Relaxed structures from a DFT study of these cases:
- a 2-atom Au cluster on Ag(111)
- a single Au adatom on Ag(111)
- a 3-atom Au cluster on Ag(111)
- a 4-atom Au cluster on Ag(111)
- a 5-atom Au cluster on Ag(111)
- a 6-atom Au cluster on Ag(111)

They can include metastable forms and reference structures, such as a clean host or a free molecule. Learned potentials proposed many of the starting structures, and made any amorphous part.

A slab (Ag64Au4), relaxed in PBEsol with the first 32 atoms held:
68
Lattice="11.467 0 0 5.7335 9.9307 0 0 0 25.4569" pbc="T T F"
Ag 1.433 0.827 1.989
Ag 4.3 0.827 1.989
Ag 7.167 0.827 1.989
Ag 10.034 0.827 1.989
Ag 2.867 3.31 1.989
Ag 5.734 3.31 1.989
Ag 8.601 3.31 1.989
Ag 11.467 3.31 1.989
Ag 4.3 5.793 1.989
Ag 7.167 5.793 1.989
Ag 10.034 5.793 1.989
Ag 12.901 5.793 1.989
Ag 5.734 8.275 1.989
Ag 8.601 8.275 1.989
Ag 11.467 8.275 1.989
Ag 14.333 8.275 1.989
Ag 2.867 1.655 4.33
Ag 5.734 1.655 4.33
Ag 8.601 1.655 4.33
Ag 11.467 1.655 4.33
Ag 4.3 4.138 4.33
Ag 7.167 4.138 4.33
Ag 10.034 4.138 4.33
Ag 12.901 4.138 4.33
Ag 5.734 6.621 4.33
Ag 8.601 6.621 4.33
Ag 11.467 6.621 4.33
Ag 14.333 6.621 4.33
Ag 7.167 9.103 4.33
Ag 10.034 9.103 4.33
Ag 12.9 9.103 4.33
Ag 15.767 9.103 4.33
Ag 2.873 0.006 6.646
Ag 4.306 2.478 6.649
Ag 7.167 2.495 6.627
Ag 10.028 2.486 6.636
Ag 5.73 4.955 6.646
Ag 8.595 4.96 6.636
Ag 11.464 4.966 6.638
Ag 4.304 7.448 6.635
Ag 12.894 7.449 6.637
Ag 7.153 7.455 6.633
Ag 10.035 7.453 6.637
Ag 5.735 9.925 6.635
Ag 11.455 9.923 6.627
Ag 14.344 9.923 6.625
Ag 12.897 2.481 6.655
Ag 14.332 4.967 6.655
Ag 7.166 0.827 8.831
Ag 10.109 0.884 8.919
Ag 7.168 5.806 8.94
Ag 10.025 5.796 8.943
Ag 14.321 8.179 8.919
Ag 8.589 8.266 8.94
Ag 1.437 0.822 8.966
Ag 4.247 0.815 8.992
Ag 2.869 3.307 8.977
Ag 11.475 3.331 8.971
Ag 5.716 3.36 8.992
Ag 8.607 3.37 8.993
Ag 4.305 5.79 8.966
Ag 12.885 5.773 8.971
Ag 11.417 8.237 8.993
Ag 5.763 8.257 9.003
Au 5.83 1.599 11.073
Au 8.59 1.633 11.107
Au 12.913 9.122 11.107
Au 15.679 9.152 11.071

A slab (Ag64Au4), relaxed in RPBE with the first 32 atoms held:
68
Lattice="11.9102 0 0 5.9551 10.3145 0 0 0 26.4407" pbc="T T F"
Ag 1.488 0.859 2.066
Ag 4.466 0.859 2.066
Ag 7.444 0.859 2.066
Ag 10.421 0.859 2.066
Ag 2.978 3.438 2.066
Ag 5.955 3.438 2.066
Ag 8.933 3.438 2.066
Ag 11.911 3.438 2.066
Ag 4.466 6.017 2.066
Ag 7.444 6.017 2.066
Ag 10.421 6.017 2.066
Ag 13.399 6.017 2.066
Ag 5.955 8.595 2.066
Ag 8.933 8.595 2.066
Ag 11.911 8.595 2.066
Ag 14.887 8.595 2.066
Ag 2.978 1.719 4.497
Ag 5.955 1.719 4.497
Ag 8.933 1.719 4.497
Ag 11.911 1.719 4.497
Ag 4.466 4.298 4.497
Ag 7.444 4.298 4.497
Ag 10.421 4.298 4.497
Ag 13.399 4.298 4.497
Ag 5.955 6.877 4.497
Ag 8.933 6.877 4.497
Ag 11.911 6.877 4.497
Ag 14.887 6.877 4.497
Ag 7.444 9.455 4.497
Ag 10.421 9.455 4.497
Ag 13.399 9.455 4.497
Ag 16.377 9.455 4.497
Ag 2.956 0.009 6.895
Ag 5.976 0.009 6.895
Ag 1.488 2.578 6.889
Ag 4.466 2.579 6.903
Ag 7.445 2.578 6.889
Ag 10.422 2.58 6.892
Ag 8.935 5.134 6.895
Ag 11.908 5.134 6.895
Ag 2.978 5.157 6.903
Ag 5.955 5.157 6.903
Ag 4.466 7.737 6.889
Ag 7.425 7.749 6.895
Ag 10.421 7.736 6.862
Ag 13.418 7.749 6.895
Ag 5.957 10.313 6.892
Ag 14.886 10.313 6.892
Ag 10.421 0.859 9.23
Ag 1.541 0.868 9.341
Ag 4.466 0.852 9.281
Ag 7.392 0.868 9.341
Ag 2.982 3.441 9.324
Ag 5.951 3.44 9.324
Ag 8.899 3.479 9.341
Ag 11.944 3.479 9.341
Ag 4.466 6.011 9.324
Ag 7.45 6.02 9.281
Ag 10.421 6.028 9.275
Ag 13.392 6.02 9.281
Ag 5.974 8.546 9.341
Ag 14.869 8.546 9.341
Ag 8.942 8.59 9.275
Ag 11.9 8.59 9.275
Au 8.916 1.729 11.505
Au 11.926 1.728 11.505
Au 16.376 9.435 11.505
Au 10.42 0.859 13.649

A slab (Ag64Au4), relaxed in PBEsol with the first 32 atoms held:
68
Lattice="11.467 0 0 5.7335 9.9307 0 0 0 25.4569" pbc="T T F"
Ag 1.433 0.827 1.989
Ag 4.3 0.827 1.989
Ag 7.167 0.827 1.989
Ag 10.034 0.827 1.989
Ag 2.867 3.31 1.989
Ag 5.734 3.31 1.989
Ag 8.601 3.31 1.989
Ag 11.467 3.31 1.989
Ag 4.3 5.793 1.989
Ag 7.167 5.793 1.989
Ag 10.034 5.793 1.989
Ag 12.901 5.793 1.989
Ag 5.734 8.275 1.989
Ag 8.601 8.275 1.989
Ag 11.467 8.275 1.989
Ag 14.333 8.275 1.989
Ag 2.867 1.655 4.33
Ag 5.734 1.655 4.33
Ag 8.601 1.655 4.33
Ag 11.467 1.655 4.33
Ag 4.3 4.138 4.33
Ag 7.167 4.138 4.33
Ag 10.034 4.138 4.33
Ag 12.901 4.138 4.33
Ag 5.734 6.621 4.33
Ag 8.601 6.621 4.33
Ag 11.467 6.621 4.33
Ag 14.333 6.621 4.33
Ag 7.167 9.103 4.33
Ag 10.034 9.103 4.33
Ag 12.9 9.103 4.33
Ag 15.767 9.103 4.33
Ag 2.857 0.005 6.641
Ag 5.743 0.005 6.641
Ag 1.434 2.483 6.641
Ag 7.166 2.483 6.641
Ag 10.034 2.491 6.63
Ag 8.6 4.953 6.641
Ag 11.467 4.953 6.641
Ag 4.3 7.447 6.641
Ag 10.033 7.448 6.619
Ag 7.157 7.453 6.641
Ag 12.91 7.453 6.641
Ag 5.741 9.926 6.63
Ag 14.326 9.926 6.63
Ag 4.3 2.485 6.66
Ag 2.869 4.964 6.66
Ag 5.731 4.964 6.66
Ag 10.033 0.827 8.859
Ag 10.033 5.807 8.941
Ag 8.613 8.268 8.941
Ag 11.454 8.268 8.941
Ag 1.486 0.822 8.982
Ag 4.3 0.821 8.952
Ag 7.113 0.821 8.981
Ag 2.865 3.309 8.992
Ag 5.735 3.308 8.992
Ag 8.578 3.359 8.981
Ag 11.488 3.358 8.982
Ag 4.3 5.795 8.992
Ag 7.172 5.795 8.952
Ag 12.895 5.795 8.952
Ag 5.764 8.232 8.982
Ag 14.302 8.232 8.982
Au 8.592 1.66 11.081
Au 11.474 1.658 11.081
Au 15.767 9.093 11.081
Au 10.032 0.827 13.181

A slab (Ag64Au5), relaxed in r2SCAN+rVV10 with the first 32 atoms held:
69
Lattice="11.5315 0 0 5.7657 9.9866 0 0 0 25.6" pbc="T T F"
Ag 1.441 0.832 2
Ag 4.324 0.832 2
Ag 7.207 0.832 2
Ag 10.09 0.832 2
Ag 2.883 3.329 2
Ag 5.766 3.329 2
Ag 8.649 3.329 2
Ag 11.532 3.329 2
Ag 4.324 5.826 2
Ag 7.207 5.826 2
Ag 10.09 5.826 2
Ag 12.973 5.826 2
Ag 5.766 8.322 2
Ag 8.649 8.322 2
Ag 11.532 8.322 2
Ag 14.414 8.322 2
Ag 2.883 1.664 4.354
Ag 5.766 1.664 4.354
Ag 8.649 1.664 4.354
Ag 11.532 1.664 4.354
Ag 4.324 4.161 4.354
Ag 7.207 4.161 4.354
Ag 10.09 4.161 4.354
Ag 12.973 4.161 4.354
Ag 5.766 6.658 4.354
Ag 8.649 6.658 4.354
Ag 11.532 6.658 4.354
Ag 14.414 6.658 4.354
Ag 7.207 9.154 4.354
Ag 10.09 9.154 4.354
Ag 12.973 9.154 4.354
Ag 15.856 9.154 4.354
Ag 10.086 2.482 6.646
Ag 2.876 0.004 6.672
Ag 5.765 0.005 6.672
Ag 1.456 2.489 6.664
Ag 4.321 2.508 6.702
Ag 7.186 2.488 6.664
Ag 5.763 4.989 6.698
Ag 8.645 5.006 6.665
Ag 11.527 5.006 6.666
Ag 14.41 4.989 6.699
Ag 7.201 7.484 6.685
Ag 10.086 7.485 6.681
Ag 12.971 7.483 6.685
Ag 15.852 7.486 6.708
Ag 5.769 9.984 6.672
Ag 14.404 9.983 6.671
Ag 8.645 3.33 8.879
Ag 11.526 3.33 8.879
Ag 10.083 0.728 8.97
Ag 1.478 0.794 9.048
Ag 4.32 0.82 9.005
Ag 7.163 0.795 9.05
Ag 7.181 5.884 9.04
Ag 12.988 5.882 9.042
Ag 5.768 8.317 9.04
Ag 8.653 8.331 9.006
Ag 11.518 8.331 9.006
Ag 14.401 8.315 9.038
Ag 2.912 3.317 9.065
Ag 5.728 3.318 9.065
Ag 4.319 5.819 9.07
Ag 10.085 5.88 9.057
Au 7.348 4.142 11.137
Au 12.825 4.138 11.137
Au 8.7 1.693 11.156
Au 11.471 1.689 11.155
Au 10.087 4.171 11.26

A slab (Ag64Au5), relaxed in r2SCAN+rVV10 with the first 32 atoms held:
69
Lattice="11.5315 0 0 5.7657 9.9866 0 0 0 25.6" pbc="T T F"
Ag 1.441 0.832 2
Ag 4.324 0.832 2
Ag 7.207 0.832 2
Ag 10.09 0.832 2
Ag 2.883 3.329 2
Ag 5.766 3.329 2
Ag 8.649 3.329 2
Ag 11.532 3.329 2
Ag 4.324 5.826 2
Ag 7.207 5.826 2
Ag 10.09 5.826 2
Ag 12.973 5.826 2
Ag 5.766 8.322 2
Ag 8.649 8.322 2
Ag 11.532 8.322 2
Ag 14.414 8.322 2
Ag 2.883 1.664 4.354
Ag 5.766 1.664 4.354
Ag 8.649 1.664 4.354
Ag 11.532 1.664 4.354
Ag 4.324 4.161 4.354
Ag 7.207 4.161 4.354
Ag 10.09 4.161 4.354
Ag 12.973 4.161 4.354
Ag 5.766 6.658 4.354
Ag 8.649 6.658 4.354
Ag 11.532 6.658 4.354
Ag 14.414 6.658 4.354
Ag 7.207 9.154 4.354
Ag 10.09 9.154 4.354
Ag 12.973 9.154 4.354
Ag 15.856 9.154 4.354
Ag 2.881 0.014 6.662
Ag 4.321 2.502 6.688
Ag 7.205 2.503 6.692
Ag 10.089 2.504 6.692
Ag 12.973 2.502 6.688
Ag 5.745 4.985 6.658
Ag 8.647 4.979 6.655
Ag 11.549 4.985 6.658
Ag 14.413 4.998 6.699
Ag 4.332 7.481 6.699
Ag 7.205 7.503 6.667
Ag 10.089 7.503 6.667
Ag 12.962 7.481 6.7
Ag 5.764 9.981 6.683
Ag 11.529 9.981 6.682
Ag 14.413 9.981 6.672
Ag 7.202 5.818 8.884
Ag 10.091 5.818 8.885
Ag 1.434 0.838 9.029
Ag 4.328 0.838 9.027
Ag 7.214 0.821 9.005
Ag 10.078 0.821 9.005
Ag 5.739 3.274 9.04
Ag 11.554 3.273 9.04
Ag 14.412 8.325 9.007
Ag 8.647 8.419 8.978
Ag 2.881 3.325 9.071
Ag 8.646 3.278 9.071
Ag 4.291 5.825 9.068
Ag 13.003 5.825 9.067
Ag 5.73 8.356 9.065
Ag 11.562 8.355 9.065
Au 5.913 5.004 11.149
Au 11.383 5.005 11.149
Au 7.262 7.454 11.174
Au 10.029 7.452 11.175
Au 8.647 4.977 11.28

A slab (Ag64Au5), relaxed in r2SCAN+rVV10 with the first 32 atoms held:
69
Lattice="11.5315 0 0 5.7657 9.9866 0 0 0 25.6" pbc="T T F"
Ag 1.441 0.832 2
Ag 4.324 0.832 2
Ag 7.207 0.832 2
Ag 10.09 0.832 2
Ag 2.883 3.329 2
Ag 5.766 3.329 2
Ag 8.649 3.329 2
Ag 11.532 3.329 2
Ag 4.324 5.826 2
Ag 7.207 5.826 2
Ag 10.09 5.826 2
Ag 12.973 5.826 2
Ag 5.766 8.322 2
Ag 8.649 8.322 2
Ag 11.532 8.322 2
Ag 14.414 8.322 2
Ag 2.883 1.664 4.354
Ag 5.766 1.664 4.354
Ag 8.649 1.664 4.354
Ag 11.532 1.664 4.354
Ag 4.324 4.161 4.354
Ag 7.207 4.161 4.354
Ag 10.09 4.161 4.354
Ag 12.973 4.161 4.354
Ag 5.766 6.658 4.354
Ag 8.649 6.658 4.354
Ag 11.532 6.658 4.354
Ag 14.414 6.658 4.354
Ag 7.207 9.154 4.354
Ag 10.09 9.154 4.354
Ag 12.973 9.154 4.354
Ag 15.856 9.154 4.354
Ag 5.763 0.032 6.641
Ag 8.618 4.976 6.641
Ag 10.077 7.495 6.642
Ag 4.318 2.486 6.69
Ag 7.216 2.489 6.705
Ag 10.096 2.51 6.699
Ag 12.964 2.496 6.693
Ag 2.89 4.987 6.675
Ag 5.77 5 6.69
Ag 11.553 4.984 6.656
Ag 7.21 7.486 6.687
Ag 12.99 7.473 6.657
Ag 15.85 7.495 6.692
Ag 5.768 9.983 6.692
Ag 8.651 9.983 6.687
Ag 14.404 9.972 6.699
Ag 10.069 5.775 8.837
Ag 11.562 8.363 8.838
Ag 1.438 0.835 9.026
Ag 10.089 0.831 9.014
Ag 2.889 3.322 9.027
Ag 5.765 3.327 9.014
Ag 4.332 5.821 9.026
Ag 13.03 5.79 9.018
Ag 5.759 8.32 9.025
Ag 8.594 8.351 9.019
Ag 7.207 0.833 9.068
Ag 4.318 0.868 9.079
Ag 8.646 3.325 9.067
Ag 11.543 3.294 9.09
Ag 7.172 5.809 9.077
Ag 14.447 8.327 9.089
Au 11.354 5.099 11.145
Au 8.82 6.555 11.132
Au 12.791 7.586 11.145
Au 10.263 9.053 11.132
Au 10.796 7.08 12.933

A slab (Ag64Au5), relaxed in RPBE with the first 32 atoms held:
69
Lattice="11.9102 0 0 5.9551 10.3145 0 0 0 26.4407" pbc="T T F"
Ag 1.488 0.859 2.066
Ag 4.466 0.859 2.066
Ag 7.444 0.859 2.066
Ag 10.421 0.859 2.066
Ag 2.978 3.438 2.066
Ag 5.955 3.438 2.066
Ag 8.933 3.438 2.066
Ag 11.911 3.438 2.066
Ag 4.466 6.017 2.066
Ag 7.444 6.017 2.066
Ag 10.421 6.017 2.066
Ag 13.399 6.017 2.066
Ag 5.955 8.595 2.066
Ag 8.933 8.595 2.066
Ag 11.911 8.595 2.066
Ag 14.887 8.595 2.066
Ag 2.978 1.719 4.497
Ag 5.955 1.719 4.497
Ag 8.933 1.719 4.497
Ag 11.911 1.719 4.497
Ag 4.466 4.298 4.497
Ag 7.444 4.298 4.497
Ag 10.421 4.298 4.497
Ag 13.399 4.298 4.497
Ag 5.955 6.877 4.497
Ag 8.933 6.877 4.497
Ag 11.911 6.877 4.497
Ag 14.887 6.877 4.497
Ag 7.444 9.455 4.497
Ag 10.421 9.455 4.497
Ag 13.399 9.455 4.497
Ag 16.377 9.455 4.497
Ag 0.002 0.006 6.885
Ag 2.969 0.011 6.882
Ag 5.964 0.011 6.882
Ag 8.93 0.006 6.885
Ag 1.503 2.574 6.881
Ag 4.466 2.6 6.922
Ag 7.429 2.574 6.881
Ag 10.422 2.57 6.87
Ag 5.959 5.153 6.905
Ag 8.933 5.167 6.88
Ag 11.909 5.167 6.88
Ag 14.883 5.153 6.905
Ag 4.466 7.734 6.904
Ag 7.444 7.725 6.892
Ag 10.421 7.727 6.888
Ag 13.398 7.725 6.892
Ag 8.932 3.444 9.176
Ag 11.912 3.444 9.176
Ag 1.518 0.825 9.35
Ag 7.415 0.825 9.35
Ag 10.421 0.751 9.276
Ag 4.466 0.854 9.273
Ag 4.466 6.019 9.328
Ag 7.419 6.072 9.333
Ag 10.421 6.069 9.349
Ag 13.423 6.072 9.334
Ag 5.964 8.586 9.295
Ag 8.942 8.608 9.27
Ag 11.901 8.608 9.27
Ag 14.878 8.585 9.295
Ag 3.005 3.441 9.366
Ag 5.928 3.441 9.366
Au 9.003 1.767 11.513
Au 11.84 1.766 11.513
Au 7.626 4.289 11.496
Au 13.218 4.287 11.496
Au 10.422 4.3 11.626

A slab (Ag64Au5), relaxed in PBEsol with the first 32 atoms held:
69
Lattice="11.467 0 0 5.7335 9.9307 0 0 0 25.4569" pbc="T T F"
Ag 1.433 0.827 1.989
Ag 4.3 0.827 1.989
Ag 7.167 0.827 1.989
Ag 10.034 0.827 1.989
Ag 2.867 3.31 1.989
Ag 5.734 3.31 1.989
Ag 8.601 3.31 1.989
Ag 11.467 3.31 1.989
Ag 4.3 5.793 1.989
Ag 7.167 5.793 1.989
Ag 10.034 5.793 1.989
Ag 12.901 5.793 1.989
Ag 5.734 8.275 1.989
Ag 8.601 8.275 1.989
Ag 11.467 8.275 1.989
Ag 14.333 8.275 1.989
Ag 2.867 1.655 4.33
Ag 5.734 1.655 4.33
Ag 8.601 1.655 4.33
Ag 11.467 1.655 4.33
Ag 4.3 4.138 4.33
Ag 7.167 4.138 4.33
Ag 10.034 4.138 4.33
Ag 12.901 4.138 4.33
Ag 5.734 6.621 4.33
Ag 8.601 6.621 4.33
Ag 11.467 6.621 4.33
Ag 14.333 6.621 4.33
Ag 7.167 9.103 4.33
Ag 10.034 9.103 4.33
Ag 12.9 9.103 4.33
Ag 15.767 9.103 4.33
Ag 0.005 0 6.634
Ag 2.862 0.006 6.633
Ag 5.737 0.006 6.633
Ag 8.593 -0.001 6.633
Ag 1.449 2.476 6.627
Ag 7.15 2.476 6.627
Ag 10.033 2.47 6.61
Ag 8.6 4.979 6.627
Ag 11.465 4.979 6.627
Ag 7.164 7.442 6.644
Ag 10.033 7.444 6.641
Ag 12.901 7.442 6.644
Ag 4.299 2.497 6.661
Ag 5.735 4.962 6.658
Ag 14.33 4.962 6.658
Ag 4.299 7.446 6.664
Ag 8.6 3.315 8.833
Ag 11.465 3.315 8.833
Ag 10.031 0.727 8.922
Ag 4.299 0.818 8.942
Ag 8.607 8.286 8.943
Ag 11.458 8.286 8.943
Ag 1.468 0.795 8.995
Ag 7.129 0.795 8.995
Ag 2.896 3.302 9.008
Ag 5.702 3.302 9.008
Ag 4.298 5.788 9.001
Ag 7.146 5.849 8.985
Ag 10.032 5.846 9.002
Ag 12.918 5.848 8.986
Ag 5.74 8.271 8.973
Ag 14.324 8.27 8.972
Au 8.657 1.694 11.099
Au 11.407 1.692 11.099
Au 7.314 4.118 11.081
Au 12.751 4.115 11.081
Au 10.033 4.145 11.197

A slab (Ag64Au5), relaxed in RPBE with the first 32 atoms held:
69
Lattice="11.9102 0 0 5.9551 10.3145 0 0 0 26.4407" pbc="T T F"
Ag 1.488 0.859 2.066
Ag 4.466 0.859 2.066
Ag 7.444 0.859 2.066
Ag 10.421 0.859 2.066
Ag 2.978 3.438 2.066
Ag 5.955 3.438 2.066
Ag 8.933 3.438 2.066
Ag 11.911 3.438 2.066
Ag 4.466 6.017 2.066
Ag 7.444 6.017 2.066
Ag 10.421 6.017 2.066
Ag 13.399 6.017 2.066
Ag 5.955 8.595 2.066
Ag 8.933 8.595 2.066
Ag 11.911 8.595 2.066
Ag 14.887 8.595 2.066
Ag 2.978 1.719 4.497
Ag 5.955 1.719 4.497
Ag 8.933 1.719 4.497
Ag 11.911 1.719 4.497
Ag 4.466 4.298 4.497
Ag 7.444 4.298 4.497
Ag 10.421 4.298 4.497
Ag 13.399 4.298 4.497
Ag 5.955 6.877 4.497
Ag 8.933 6.877 4.497
Ag 11.911 6.877 4.497
Ag 14.887 6.877 4.497
Ag 7.444 9.455 4.497
Ag 10.421 9.455 4.497
Ag 13.399 9.455 4.497
Ag 16.377 9.455 4.497
Ag 5.952 0.026 6.851
Ag 4.461 2.557 6.9
Ag 7.454 2.573 6.898
Ag 10.437 2.6 6.907
Ag 13.386 2.586 6.899
Ag 8.909 5.148 6.851
Ag 2.978 5.158 6.887
Ag 5.971 5.173 6.9
Ag 11.93 5.157 6.875
Ag 7.459 7.735 6.903
Ag 10.417 7.739 6.871
Ag 13.409 7.719 6.876
Ag 16.364 7.744 6.899
Ag 5.96 10.312 6.888
Ag 8.941 10.303 6.903
Ag 14.877 10.291 6.907
Ag 10.389 5.945 9.139
Ag 11.957 8.66 9.139
Ag 1.478 0.871 9.283
Ag 7.452 0.876 9.322
Ag 10.424 0.858 9.278
Ag 2.992 3.425 9.287
Ag 5.954 3.439 9.278
Ag 8.923 3.424 9.322
Ag 4.485 6.011 9.287
Ag 13.458 5.983 9.328
Ag 5.94 8.599 9.283
Ag 8.879 8.627 9.333
Ag 4.461 0.877 9.394
Ag 11.924 3.425 9.401
Ag 7.426 6.014 9.394
Ag 14.907 8.591 9.401
Au 11.73 5.293 11.513
Au 9.141 6.782 11.502
Au 13.191 7.824 11.513
Au 10.607 9.323 11.502
Au 11.158 7.311 13.371

A slab (Ag64Au5), relaxed in PBEsol with the first 32 atoms held:
69
Lattice="11.467 0 0 5.7335 9.9307 0 0 0 25.4569" pbc="T T F"
Ag 1.433 0.827 1.989
Ag 4.3 0.827 1.989
Ag 7.167 0.827 1.989
Ag 10.034 0.827 1.989
Ag 2.867 3.31 1.989
Ag 5.734 3.31 1.989
Ag 8.601 3.31 1.989
Ag 11.467 3.31 1.989
Ag 4.3 5.793 1.989
Ag 7.167 5.793 1.989
Ag 10.034 5.793 1.989
Ag 12.901 5.793 1.989
Ag 5.734 8.275 1.989
Ag 8.601 8.275 1.989
Ag 11.467 8.275 1.989
Ag 14.333 8.275 1.989
Ag 2.867 1.655 4.33
Ag 5.734 1.655 4.33
Ag 8.601 1.655 4.33
Ag 11.467 1.655 4.33
Ag 4.3 4.138 4.33
Ag 7.167 4.138 4.33
Ag 10.034 4.138 4.33
Ag 12.901 4.138 4.33
Ag 5.734 6.621 4.33
Ag 8.601 6.621 4.33
Ag 11.467 6.621 4.33
Ag 14.333 6.621 4.33
Ag 7.167 9.103 4.33
Ag 10.034 9.103 4.33
Ag 12.9 9.103 4.33
Ag 15.767 9.103 4.33
Ag 5.731 0.032 6.602
Ag 2.876 4.96 6.635
Ag 8.571 4.952 6.602
Ag 11.491 4.958 6.619
Ag 7.171 7.445 6.65
Ag 12.919 7.431 6.62
Ag 10.022 7.454 6.605
Ag 5.737 9.928 6.649
Ag 8.605 9.928 6.65
Ag 4.296 2.471 6.652
Ag 7.178 2.476 6.661
Ag 10.042 2.498 6.659
Ag 12.891 2.485 6.653
Ag 5.741 4.975 6.652
Ag 15.76 7.454 6.653
Ag 14.325 9.915 6.659
Ag 10.014 5.743 8.787
Ag 11.5 8.317 8.788
Ag 1.43 0.833 8.963
Ag 7.168 0.829 9.001
Ag 10.034 0.827 8.95
Ag 4.297 0.856 9.031
Ag 2.875 3.302 8.963
Ag 5.735 3.309 8.951
Ag 8.599 3.309 9.001
Ag 11.479 3.284 9.041
Ag 4.311 5.789 8.963
Ag 7.14 5.781 9.031
Ag 12.959 5.759 8.971
Ag 5.727 8.275 8.963
Ag 8.549 8.305 8.971
Ag 14.361 8.278 9.042
Au 11.285 5.094 11.094
Au 8.796 6.524 11.08
Au 12.697 7.54 11.094
Au 10.214 8.981 11.08
Au 10.737 7.042 12.906

A slab (Ag64Au6), relaxed in r2SCAN+rVV10 with the first 32 atoms held:
70
Lattice="11.5315 0 0 5.7657 9.9866 0 0 0 25.6" pbc="T T F"
Ag 1.441 0.832 2
Ag 4.324 0.832 2
Ag 7.207 0.832 2
Ag 10.09 0.832 2
Ag 2.883 3.329 2
Ag 5.766 3.329 2
Ag 8.649 3.329 2
Ag 11.532 3.329 2
Ag 4.324 5.826 2
Ag 7.207 5.826 2
Ag 10.09 5.826 2
Ag 12.973 5.826 2
Ag 5.766 8.322 2
Ag 8.649 8.322 2
Ag 11.532 8.322 2
Ag 14.414 8.322 2
Ag 2.883 1.664 4.354
Ag 5.766 1.664 4.354
Ag 8.649 1.664 4.354
Ag 11.532 1.664 4.354
Ag 4.324 4.161 4.354
Ag 7.207 4.161 4.354
Ag 10.09 4.161 4.354
Ag 12.973 4.161 4.354
Ag 5.766 6.658 4.354
Ag 8.649 6.658 4.354
Ag 11.532 6.658 4.354
Ag 14.414 6.658 4.354
Ag 7.207 9.154 4.354
Ag 10.09 9.154 4.354
Ag 12.973 9.154 4.354
Ag 15.856 9.154 4.354
Ag 10.089 2.495 6.632
Ag 2.879 0 6.674
Ag 5.766 0 6.674
Ag 1.458 2.489 6.663
Ag 4.323 2.506 6.695
Ag 7.188 2.489 6.663
Ag 2.883 4.993 6.708
Ag 5.762 4.993 6.708
Ag 8.644 5.01 6.663
Ag 11.533 5.011 6.663
Ag 4.322 7.486 6.708
Ag 7.196 7.483 6.695
Ag 10.088 7.486 6.675
Ag 12.98 7.483 6.695
Ag 5.778 9.974 6.664
Ag 14.398 9.973 6.663
Ag 10.086 0.829 8.882
Ag 8.644 3.327 8.882
Ag 11.53 3.328 8.882
Ag 4.322 0.817 9.006
Ag 8.659 8.328 9.007
Ag 11.517 8.327 9.006
Ag 1.483 0.804 9.056
Ag 7.159 0.804 9.055
Ag 2.92 3.316 9.056
Ag 5.724 3.316 9.056
Ag 4.321 5.823 9.098
Ag 7.193 5.864 9.056
Ag 10.086 5.875 9.056
Ag 12.98 5.863 9.057
Ag 5.792 8.291 9.057
Ag 14.382 8.291 9.056
Au 7.34 4.082 11.143
Au 12.835 4.08 11.142
Au 15.852 9.309 11.143
Au 8.669 1.676 11.236
Au 11.505 1.675 11.238
Au 10.088 4.132 11.237

A slab (Ag64Au6), relaxed in r2SCAN+rVV10 with the first 32 atoms held:
70
Lattice="11.5315 0 0 5.7657 9.9866 0 0 0 25.6" pbc="T T F"
Ag 1.441 0.832 2
Ag 4.324 0.832 2
Ag 7.207 0.832 2
Ag 10.09 0.832 2
Ag 2.883 3.329 2
Ag 5.766 3.329 2
Ag 8.649 3.329 2
Ag 11.532 3.329 2
Ag 4.324 5.826 2
Ag 7.207 5.826 2
Ag 10.09 5.826 2
Ag 12.973 5.826 2
Ag 5.766 8.322 2
Ag 8.649 8.322 2
Ag 11.532 8.322 2
Ag 14.414 8.322 2
Ag 2.883 1.664 4.354
Ag 5.766 1.664 4.354
Ag 8.649 1.664 4.354
Ag 11.532 1.664 4.354
Ag 4.324 4.161 4.354
Ag 7.207 4.161 4.354
Ag 10.09 4.161 4.354
Ag 12.973 4.161 4.354
Ag 5.766 6.658 4.354
Ag 8.649 6.658 4.354
Ag 11.532 6.658 4.354
Ag 14.414 6.658 4.354
Ag 7.207 9.154 4.354
Ag 10.09 9.154 4.354
Ag 12.973 9.154 4.354
Ag 15.856 9.154 4.354
Ag 1.442 2.497 6.662
Ag 4.323 2.487 6.687
Ag 7.204 2.497 6.662
Ag 10.088 2.51 6.659
Ag 5.771 4.996 6.688
Ag 8.656 5.005 6.681
Ag 11.521 5.005 6.681
Ag 14.405 4.996 6.688
Ag 4.323 7.486 6.662
Ag 7.221 7.49 6.681
Ag 10.089 7.489 6.718
Ag 12.956 7.49 6.681
Ag 5.776 9.978 6.659
Ag 8.654 9.972 6.681
Ag 11.523 9.972 6.681
Ag 14.401 9.978 6.659
Ag 10.088 0.831 8.894
Ag 1.506 0.885 8.975
Ag 7.137 0.885 8.974
Ag 2.907 3.342 9.029
Ag 5.734 3.342 9.029
Ag 8.564 3.358 8.974
Ag 11.61 3.358 8.975
Ag 4.321 5.791 9.029
Ag 5.749 8.234 8.975
Ag 14.426 8.234 8.974
Ag 4.322 0.82 9.05
Ag 7.213 5.828 9.053
Ag 10.088 5.847 9.082
Ag 12.961 5.829 9.05
Ag 8.666 8.309 9.082
Ag 11.51 8.309 9.082
Au 10.087 4.009 11.143
Au 7.074 9.228 11.143
Au 13.101 9.228 11.142
Au 8.674 1.647 11.24
Au 11.5 1.646 11.24
Au 15.853 9.184 11.24
